Relaxed crystal structures

Zr2Ni2GaSb (I-42d), relaxed in r2SCAN:
{"group": "I-42d", "cell": {"a": 6.005, "c": 11.987}, "sites": [["Zr", "8c", 0, 0, 0.2426], ["Ni", "8d", 0.2496, 0.25, 0.125], ["Ga", "4a", 0, 0, 0], ["Sb", "4b", 0, 0, 0.5]]}

Zr10Sb7 (Pmma), no spin, relaxed in r2SCAN:
{"group": "Pmma", "cell": {"a": 5.876, "b": 14.834, "c": 8.758}, "sites": [["Zr", "4g", 0, 0.3344, 0], ["Zr", "4h", 0, 0.1701, 0.5], ["Zr", "2e", 0.25, 0, 0.2811], ["Zr", "4k", 0.25, 0.1456, 0.859], ["Zr", "2f", 0.25, 0.5, 0.7709], ["Zr", "4k", 0.25, 0.3831, 0.3737], ["Sb", "2e", 0.25, 0, 0.612], ["Sb", "4k", 0.25, 0.3159, 0.6854], ["Sb", "2f", 0.25, 0.5, 0.1107], ["Sb", "4k", 0.25, 0.2041, 0.2034], ["Sb", "2a", 0, 0, 0]]}
